Relaxed structures: I4/m Ti5Te4(110) on I-42m Cu2CdGeTe4(110)

2 cells of Ti5Te4(110) on 1 of Cu2CdGeTe4(110), with [001] along [1-11]; the film is strained by +1.3% and −4.5% in the plane and +1.3% along its normal. The learned potential PET-MAD placed the film on the substrate, for up to three pairs of terminations. DFT then relaxed up to 6 Å on each side of the interface, with the rest of the substrate held and the rest of the film rigid, and the same atoms of each slab alone.

The interface (6 Cd, 12 Cu, 6 Ge, 40 Te and 20 Ti atoms), relaxed in r2SCAN+rVV10:
84
Lattice="7.3862 0 0 -2.2611 7.0316 0 0 0 53.76" pbc="T T F"
Te 6.554 1.074 6.801
Cu 4.335 0.611 7.603
Te 5.493 4.441 8.759
Ge 5.101 7.031 8.962
Te 2.536 0.737 9.226
Cd 3.1 3.441 9.64
Te 6.14 0.991 11.098
Cu 6.117 3.588 11.104
Cu 1.556 7.014 11.318
Te 1.21 4.488 11.388
Cd 0 0 13.419
Te 2.683 0.89 13.419
Ge 2.563 3.516 13.419
Te 5.099 4.205 13.419
Te 1.234 4.484 15.47
Cu 3.693 0 15.594
Cu -1.131 3.516 15.594
Te 6.058 0.968 15.718
Ge 0 0 17.769
Te 2.537 0.689 17.769
Cd 2.563 3.516 17.769
Te 5.245 4.406 17.769
Te 6.058 0.968 19.82
Cu 3.693 0 19.945
Cu -1.131 3.516 19.945
Te 1.234 4.484 20.069
Cd 0 0 22.12
Te 2.683 0.89 22.12
Ge 2.563 3.516 22.12
Te 5.099 4.205 22.12
Te 1.234 4.484 24.171
Cu 3.693 0 24.295
Cu -1.131 3.516 24.295
Te 6.058 0.968 24.419
Ge 0 0 26.471
Te 2.537 0.689 26.471
Cd 2.563 3.516 26.471
Te 5.245 4.406 26.471
Te 6.011 0.984 28.507
Cu 3.562 0.064 28.737
Cu -1.121 3.548 28.681
Te 1.25 4.519 28.689
Cd -1.882 6.866 30.31
Ge 2.534 3.475 30.707
Te 5.127 4.178 30.937
Te 2.807 0.872 31.045
Te 1.245 4.877 32.468
Cu -0.925 3.725 33.03
Te 6.648 1.795 34.749
Te 2.939 1.839 34.772
Ti 1.045 3.863 35.018
Ti 4.722 3.82 35.149
Te -0.86 5.765 35.617
Te 2.872 5.775 35.663
Ti 1.145 1.194 36.779
Ti 4.821 1.221 36.765
Ti -0.783 3.362 37.227
Ti 2.919 3.363 37.254
Ti 0.986 5.503 37.674
Ti 4.715 5.509 37.708
Te 2.99 0.962 38.832
Te 6.678 0.972 38.826
Ti 1.078 2.896 39.532
Ti 4.771 2.896 39.532
Te -0.822 4.922 39.692
Te 2.872 4.922 39.692
Te 1.119 1.757 42.056
Te 4.812 1.757 42.056
Ti -0.782 3.783 42.221
Ti 2.911 3.783 42.221
Te 1.004 5.742 42.879
Te 4.697 5.742 42.879
Ti 2.981 1.167 44.08
Ti 6.674 1.167 44.08
Ti 1.074 3.361 44.452
Ti 4.767 3.361 44.452
Ti -0.832 5.553 44.949
Ti 2.861 5.553 44.949
Te 1.13 0.968 46.165
Te 4.824 0.968 46.165
Ti -0.767 2.961 46.456
Ti 2.926 2.961 46.456
Te 1.035 4.91 46.971
Te 4.729 4.91 46.971

The strained slab of I4/m Ti5Te4(110) alone (16 Te and 20 Ti atoms), relaxed in r2SCAN+rVV10:
36
Lattice="7.3862 0 0 -2.2611 7.0316 0 0 0 25.6" pbc="T T F"
Te 2.938 1.833 6.699
Te 6.631 1.833 6.699
Ti 1.034 3.796 7.221
Ti 4.728 3.796 7.221
Te -0.858 5.762 7.507
Te 2.835 5.762 7.507
Ti 1.122 1.156 8.718
Ti 4.816 1.156 8.718
Ti -0.803 3.368 9.201
Ti 2.89 3.368 9.201
Ti 0.979 5.554 9.587
Ti 4.672 5.554 9.587
Te 2.971 0.981 10.775
Te 6.664 0.981 10.775
Ti 1.055 2.928 11.456
Ti 4.748 2.928 11.456
Te -0.845 4.954 11.617
Te 2.848 4.954 11.617
Te 1.095 1.789 13.981
Te 4.788 1.789 13.981
Ti -0.805 3.815 14.145
Ti 2.888 3.815 14.145
Te 0.981 5.774 14.803
Te 4.674 5.774 14.803
Ti 2.957 1.199 16.004
Ti 6.65 1.199 16.004
Ti 1.05 3.393 16.377
Ti 4.744 3.393 16.377
Ti -0.856 5.584 16.873
Ti 2.837 5.584 16.873
Te 1.107 1 18.089
Te 4.8 1 18.089
Ti -0.79 2.992 18.38
Ti 2.903 2.992 18.38
Te 1.012 4.941 18.896
Te 4.705 4.941 18.896
